Relaxed crystal structures

Ca4AgZn3 (Pmm2), relaxed in r2SCAN:
{"group": "Pmm2", "cell": {"a": 4.251, "b": 4.417, "c": 11.246}, "sites": [["Ca", "1a", 0, 0, 0], ["Ca", "1b", 0, 0.5, 0.2879], ["Ca", "1c", 0.5, 0, 0.498], ["Ca", "1d", 0.5, 0.5, 0.7892], ["Ag", "1a", 0, 0, 0.7097], ["Zn", "1b", 0, 0.5, 0.5774], ["Zn", "1c", 0.5, 0, 0.2053], ["Zn", "1d", 0.5, 0.5, 0.0824]]}

Ca4GeSi3 (Pmm2), relaxed in r2SCAN:
{"group": "Pmm2", "cell": {"a": 4.548, "b": 3.925, "c": 10.717}, "sites": [["Ca", "1a", 0, 0, 0], ["Ca", "1b", 0, 0.5, 0.2745], ["Ca", "1c", 0.5, 0, 0.4974], ["Ca", "1d", 0.5, 0.5, 0.7748], ["Ge", "1a", 0, 0, 0.7095], ["Si", "1b", 0, 0.5, 0.5648], ["Si", "1c", 0.5, 0, 0.2047], ["Si", "1d", 0.5, 0.5, 0.0677]]}

Ca4YSb3 (P-31m), relaxed in r2SCAN:
{"group": "P-31m", "cell": {"a": 8.981, "c": 6.951}, "sites": [["Y", "2c", "1/3", "2/3", 0], ["Ca", "2d", "1/3", "2/3", 0.5], ["Ca", "6k", 0.2419, 0, 0.2507], ["Sb", "6k", 0.6041, 0, 0.2433]]}

Ca4PtGe3 (Imm2), relaxed in r2SCAN:
{"group": "Imm2", "cell": {"a": 4.419, "b": 8.488, "c": 10.533}, "sites": [["Ca", "2a", 0, 0, -0.0145], ["Ca", "2b", 0, 0.5, 0], ["Ca", "4d", 0, 0.2542, 0.2727], ["Pt", "2a", 0, 0, 0.6909], ["Ge", "2b", 0, 0.5, 0.7059], ["Ge", "4d", 0, 0.2564, 0.5692]]}

Ca4ThGe3 (P-31m), relaxed in r2SCAN:
{"group": "P-31m", "cell": {"a": 8.618, "c": 7.047}, "sites": [["Th", "2c", "1/3", "2/3", 0], ["Ca", "2d", "1/3", "2/3", 0.5], ["Ca", "6k", 0.2639, 0, 0.2639], ["Ge", "6k", 0.6122, 0, 0.2407]]}

Ca4ScSn3 (I4/mcm), relaxed in r2SCAN:
{"group": "I4/mcm", "cell": {"a": 12.215, "c": 6.265}, "sites": [["Ca", "16k", 0.0854, 0.2139, 0], ["Sc", "4b", 0, 0.5, 0.25], ["Sn", "4a", 0, 0, 0.25], ["Sn", "8h", 0.1461, 0.6461, 0]]}

Ca4ZnSi3 (Imm2), relaxed in r2SCAN:
{"group": "Imm2", "cell": {"a": 4.45, "b": 8.062, "c": 10.89}, "sites": [["Ca", "2a", 0, 0, 0], ["Ca", "2b", 0, 0.5, -0.0001], ["Ca", "4d", 0, 0.2483, 0.2808], ["Zn", "2a", 0, 0, 0.7064], ["Si", "2b", 0, 0.5, 0.7002], ["Si", "4d", 0, 0.2514, 0.5729]]}

Ca4AlSi3 (P-1), relaxed in r2SCAN:
{"group": "P-1", "cell": {"a": 9.967, "b": 8.019, "c": 5.902, "alpha": 89.99, "beta": 69.28, "gamma": 66.23}, "sites": [["Ca", "2i", 0.5687, 0.0958, 0.7302], ["Ca", "2i", 0.5748, 0.5821, 0.7197], ["Ca", "2i", 0.9327, 0.1641, 0.2786], ["Ca", "2i", 0.9333, 0.6527, 0.2799], ["Al", "2i", 0.7157, 0.0192, 0.1404], ["Si", "2i", 0.7181, 0.5138, 0.1312], ["Si", "2i", 0.7879, 0.2355, 0.862], ["Si", "2i", 0.7813, 0.7299, 0.8678]]}
